Relaxed structures from a DFT study of CH4 adsorbed on fluorinated monoclinic ZrO2(-111), with 18.0 F per nm²

They can include metastable forms and reference structures, such as a clean host or a free molecule. Learned potentials proposed many of the starting structures, and made any amorphous part.

A slab (CF48H4O48Zr36), relaxed in r2SCAN+rVV10 with the first 48 atoms held:
137
Lattice="11.9703 0 0 -4.9808 11.1149 0 0 0 28" pbc="T T F"
F 9.416 1.998 5.005
F 3.769 5.708 5.004
F -1.879 9.416 5
F 6.556 1.361 5.582
F 0.907 5.067 5.582
F 7.224 8.771 5.582
F 2.499 2.95 5.812
F 8.819 6.657 5.812
F 3.168 10.36 5.813
F -0.054 2.424 5.918
F 6.268 6.127 5.92
F 0.618 9.832 5.919
F 1.662 0.015 6.116
F 7.983 3.722 6.116
F 2.332 7.427 6.116
F 10.669 0.321 6.457
F 5.018 4.027 6.457
F -0.633 7.733 6.457
Zr 9.733 2.516 6.792
Zr 4.082 6.221 6.792
Zr -1.568 9.925 6.79
O 4.276 0.652 6.855
O -1.375 4.358 6.854
O 4.945 8.062 6.856
Zr 6.382 0.217 7.083
Zr 0.731 3.923 7.081
Zr 7.05 7.628 7.082
Zr 3.832 2.529 7.253
Zr -1.818 6.235 7.253
Zr 4.502 9.94 7.253
F 8.421 0.907 7.529
F 2.77 4.612 7.528
F -2.88 8.319 7.529
Zr 0.495 0.382 7.725
Zr 6.815 4.087 7.724
Zr 1.165 7.793 7.724
F 1.828 2.098 7.913
F 8.149 5.802 7.914
F 2.499 9.507 7.915
O 5.924 2.207 7.965
O 0.273 5.912 7.965
O 6.593 9.617 7.966
O -0.662 2.122 8.224
O 5.658 5.827 8.225
O 0.008 9.533 8.225
O 8.57 3.279 8.473
O 2.92 6.984 8.473
O -2.73 10.69 8.473
O 3.851 2.964 9.199
O -1.799 6.671 9.198
O 4.521 10.374 9.2
O 6.657 0.242 9.515
O 1.005 3.946 9.513
O 7.325 7.652 9.513
O 0.223 0.289 9.84
O 6.544 3.992 9.84
O 0.893 7.699 9.839
Zr 5.557 2.02 10.127
Zr -0.093 5.725 10.126
Zr 6.227 9.429 10.127
O 4.253 0.462 10.312
Zr -0.284 2.362 10.338
O -1.399 4.166 10.309
Zr 6.035 6.066 10.336
O 4.922 7.871 10.313
Zr 0.386 9.772 10.338
Zr 8.607 3.541 10.543
Zr 2.956 7.245 10.544
Zr -2.694 10.951 10.544
O 9.721 1.736 10.565
O 4.069 5.441 10.561
O -1.579 9.146 10.565
Zr -2.881 7.588 10.749
Zr 8.42 0.176 10.753
Zr 2.768 3.883 10.75
O 1.778 1.908 11.035
O 8.097 5.613 11.031
O 2.448 9.316 11.035
O 7.321 1.957 11.372
O 1.669 5.663 11.368
O -3.98 9.369 11.367
O 4.477 2.939 11.682
O -1.174 6.639 11.682
O 5.146 10.344 11.687
O -0.253 2.622 12.406
O 6.06 6.312 12.405
O 0.417 10.026 12.407
O 2.668 0.086 12.657
O 8.988 3.794 12.657
O 3.337 7.492 12.657
O 2.399 3.693 12.904
O -3.252 7.396 12.899
O 3.069 11.096 12.903
F 0.179 0.102 12.963
F 6.503 3.799 12.975
F 0.848 7.505 12.971
Zr 1.511 1.817 13.146
Zr 7.829 5.523 13.143
Zr 2.18 9.224 13.15
F 5.546 1.278 13.349
F 6.222 8.673 13.342
F -0.1 4.981 13.355
Zr 4.493 3.365 13.627
Zr -1.159 7.067 13.627
Zr 5.169 10.771 13.63
Zr 7.594 1.966 13.79
Zr 1.941 5.676 13.803
Zr -3.707 9.379 13.801
O 9.699 1.536 13.994
O 4.047 5.244 14.022
O -1.598 8.948 14.011
Zr -1.416 3.381 14.1
Zr 4.906 7.085 14.099
Zr -0.744 10.792 14.101
F 3.298 1.877 14.431
F -2.356 5.579 14.431
F 3.973 9.284 14.432
F 0.339 2.168 14.759
F 6.664 5.882 14.758
F 1.011 9.582 14.76
F 8.402 3.44 14.977
F 2.74 7.168 14.971
F 6.545 10.315 15.043
F -2.899 10.865 14.972
F 5.832 2.939 15.067
F 0.185 6.641 15.065
F 7.395 0.809 15.277
F 1.773 4.519 15.295
F 8.113 8.21 15.288
F 4.562 0.195 15.886
F -1.076 3.914 15.879
F 5.233 7.607 15.884
H 10.892 1.088 16.825
H 4.503 11.096 16.864
H 9.254 1.726 17.141
C 9.928 0.884 17.286
H 10.078 0.724 18.351

A slab (CF48H4O48Zr36), relaxed in r2SCAN+rVV10 with the first 48 atoms held:
137
Lattice="11.9703 0 0 -4.9808 11.1149 0 0 0 28" pbc="T T F"
F 9.416 1.998 5.005
F 3.769 5.708 5.004
F -1.879 9.416 5
F 6.556 1.361 5.582
F 0.907 5.067 5.582
F 7.224 8.771 5.582
F 2.499 2.95 5.812
F 8.819 6.657 5.812
F 3.168 10.36 5.813
F -0.054 2.424 5.918
F 6.268 6.127 5.92
F 0.618 9.832 5.919
F 1.662 0.015 6.116
F 7.983 3.722 6.116
F 2.332 7.427 6.116
F 10.669 0.321 6.457
F 5.018 4.027 6.457
F -0.633 7.733 6.457
Zr 9.733 2.516 6.792
Zr 4.082 6.221 6.792
Zr -1.568 9.925 6.79
O 4.276 0.652 6.855
O -1.375 4.358 6.854
O 4.945 8.062 6.856
Zr 6.382 0.217 7.083
Zr 0.731 3.923 7.081
Zr 7.05 7.628 7.082
Zr 3.832 2.529 7.253
Zr -1.818 6.235 7.253
Zr 4.502 9.94 7.253
F 8.421 0.907 7.529
F 2.77 4.612 7.528
F -2.88 8.319 7.529
Zr 0.495 0.382 7.725
Zr 6.815 4.087 7.724
Zr 1.165 7.793 7.724
F 1.828 2.098 7.913
F 8.149 5.802 7.914
F 2.499 9.507 7.915
O 5.924 2.207 7.965
O 0.273 5.912 7.965
O 6.593 9.617 7.966
O -0.662 2.122 8.224
O 5.658 5.827 8.225
O 0.008 9.533 8.225
O 8.57 3.279 8.473
O 2.92 6.984 8.473
O -2.73 10.69 8.473
O 3.851 2.963 9.199
O -1.799 6.67 9.198
O 4.521 10.374 9.2
O 6.657 0.242 9.515
O 1.005 3.946 9.513
O 7.325 7.652 9.513
O 0.223 0.289 9.84
O 6.544 3.992 9.84
O 0.893 7.699 9.839
Zr 5.557 2.02 10.126
Zr -0.093 5.725 10.126
Zr 6.227 9.429 10.127
O 4.253 0.462 10.312
Zr -0.285 2.362 10.338
O -1.399 4.166 10.309
Zr 6.035 6.066 10.336
O 4.922 7.871 10.313
Zr 0.386 9.772 10.338
Zr 8.607 3.54 10.544
Zr 2.956 7.245 10.544
Zr -2.694 10.951 10.544
O 9.72 1.736 10.565
O 4.069 5.441 10.561
O -1.579 9.146 10.565
Zr -2.881 7.588 10.749
Zr 8.42 0.176 10.752
Zr 2.768 3.883 10.75
O 1.778 1.908 11.035
O 8.097 5.613 11.032
O 2.448 9.316 11.036
O 7.321 1.957 11.372
O 1.669 5.663 11.368
O -3.98 9.368 11.367
O 4.477 2.938 11.682
O -1.174 6.639 11.682
O 5.146 10.344 11.687
O -0.254 2.621 12.406
O 6.06 6.312 12.405
O 0.416 10.026 12.407
O 2.668 0.086 12.657
O 8.988 3.793 12.657
O 3.337 7.492 12.658
O 2.399 3.693 12.904
O -3.252 7.396 12.899
O 3.069 11.097 12.903
F 0.18 0.102 12.963
F 6.502 3.799 12.974
F 0.848 7.505 12.971
Zr 1.511 1.817 13.146
Zr 7.829 5.523 13.143
Zr 2.18 9.224 13.15
F 5.545 1.278 13.349
F 6.222 8.673 13.343
F -0.1 4.98 13.355
Zr 4.493 3.364 13.627
Zr -1.159 7.066 13.627
Zr 5.169 10.771 13.63
Zr 7.593 1.966 13.79
Zr 1.941 5.676 13.803
Zr -3.707 9.378 13.801
O 9.699 1.536 13.996
O 4.047 5.244 14.022
O -1.598 8.947 14.011
Zr -1.416 3.38 14.101
Zr 4.906 7.085 14.099
Zr -0.744 10.792 14.101
F 3.297 1.877 14.431
F -2.356 5.579 14.431
F 3.973 9.284 14.432
F 0.339 2.168 14.759
F 6.663 5.881 14.758
F 1.01 9.581 14.761
F 8.402 3.44 14.977
F 2.74 7.167 14.971
F 6.544 10.314 15.043
F -2.899 10.865 14.972
F 5.832 2.939 15.066
F 0.185 6.64 15.065
F 7.394 0.809 15.276
F 1.773 4.519 15.295
F 8.113 8.21 15.289
F 4.562 0.195 15.886
F -1.076 3.914 15.879
F 5.233 7.607 15.884
H 10.896 1.077 16.839
H 4.5 11.094 16.87
H 9.26 1.725 17.142
C 9.927 0.879 17.293
H 10.068 0.72 18.36

A slab (CF48H4O48Zr36), relaxed in r2SCAN+rVV10 with the first 48 atoms held:
137
Lattice="11.9703 0 0 -4.9808 11.1149 0 0 0 28" pbc="T T F"
F 9.416 1.998 5.005
F 3.769 5.708 5.004
F -1.879 9.416 5
F 6.556 1.361 5.582
F 0.907 5.067 5.582
F 7.224 8.771 5.582
F 2.499 2.95 5.812
F 8.819 6.657 5.812
F 3.168 10.36 5.813
F -0.054 2.424 5.918
F 6.268 6.127 5.92
F 0.618 9.832 5.919
F 1.662 0.015 6.116
F 7.983 3.722 6.116
F 2.332 7.427 6.116
F 10.669 0.321 6.457
F 5.018 4.027 6.457
F -0.633 7.733 6.457
Zr 9.733 2.516 6.792
Zr 4.082 6.221 6.792
Zr -1.568 9.925 6.79
O 4.276 0.652 6.855
O -1.375 4.358 6.854
O 4.945 8.062 6.856
Zr 6.382 0.217 7.083
Zr 0.731 3.923 7.081
Zr 7.05 7.628 7.082
Zr 3.832 2.529 7.253
Zr -1.818 6.235 7.253
Zr 4.502 9.94 7.253
F 8.421 0.907 7.529
F 2.77 4.612 7.528
F -2.88 8.319 7.529
Zr 0.495 0.382 7.725
Zr 6.815 4.087 7.724
Zr 1.165 7.793 7.724
F 1.828 2.098 7.913
F 8.149 5.802 7.914
F 2.499 9.507 7.915
O 5.924 2.207 7.965
O 0.273 5.912 7.965
O 6.593 9.617 7.966
O -0.662 2.122 8.224
O 5.658 5.827 8.225
O 0.008 9.533 8.225
O 8.57 3.279 8.473
O 2.92 6.984 8.473
O -2.73 10.69 8.473
O 3.851 2.964 9.199
O -1.799 6.67 9.198
O 4.521 10.374 9.2
O 6.657 0.242 9.515
O 1.005 3.946 9.513
O 7.325 7.652 9.513
O 0.223 0.289 9.84
O 6.544 3.992 9.84
O 0.893 7.699 9.839
Zr 5.557 2.02 10.126
Zr -0.093 5.725 10.126
Zr 6.227 9.429 10.127
O 4.253 0.462 10.312
Zr -0.284 2.362 10.338
O -1.399 4.166 10.31
Zr 6.035 6.066 10.336
O 4.922 7.871 10.313
Zr 0.386 9.772 10.338
Zr 8.607 3.541 10.543
Zr 2.956 7.245 10.544
Zr -2.694 10.951 10.544
O 9.72 1.736 10.565
O 4.069 5.441 10.561
O -1.579 9.146 10.565
Zr -2.881 7.588 10.749
Zr 8.42 0.176 10.752
Zr 2.768 3.884 10.75
O 1.778 1.908 11.035
O 8.098 5.613 11.032
O 2.448 9.316 11.036
O 7.321 1.957 11.372
O 1.669 5.663 11.368
O -3.98 9.369 11.367
O 4.477 2.938 11.682
O -1.174 6.639 11.682
O 5.146 10.344 11.687
O -0.254 2.621 12.406
O 6.06 6.312 12.405
O 0.416 10.026 12.407
O 2.668 0.086 12.657
O 8.988 3.794 12.657
O 3.337 7.492 12.658
O 2.399 3.693 12.904
O -3.252 7.396 12.899
O 3.069 11.097 12.904
F 0.18 0.102 12.964
F 6.503 3.799 12.974
F 0.848 7.505 12.971
Zr 1.511 1.817 13.146
Zr 7.829 5.523 13.143
Zr 2.18 9.224 13.149
F 5.546 1.278 13.349
F 6.222 8.673 13.342
F -0.1 4.98 13.355
Zr 4.493 3.364 13.627
Zr -1.159 7.066 13.626
Zr 5.169 10.771 13.63
Zr 7.594 1.966 13.791
Zr 1.942 5.676 13.803
Zr -3.707 9.378 13.801
O 9.699 1.536 13.996
O 4.047 5.243 14.022
O -1.598 8.947 14.011
Zr -1.416 3.381 14.101
Zr 4.906 7.085 14.099
Zr -0.744 10.792 14.101
F 3.298 1.877 14.431
F -2.356 5.579 14.431
F 3.973 9.284 14.432
F 0.34 2.17 14.76
F 6.664 5.882 14.758
F 1.011 9.582 14.761
F 8.403 3.44 14.977
F 2.741 7.167 14.971
F 6.544 10.314 15.044
F -2.898 10.864 14.973
F 5.832 2.939 15.066
F 0.185 6.64 15.065
F 7.397 0.809 15.277
F 1.774 4.52 15.295
F 8.113 8.21 15.289
F 4.563 0.195 15.886
F -1.075 3.915 15.879
F 5.234 7.608 15.883
H 10.902 1.091 16.82
H 4.512 11.1 16.879
H 9.266 1.731 17.146
C 9.941 0.89 17.29
H 10.102 0.737 18.355
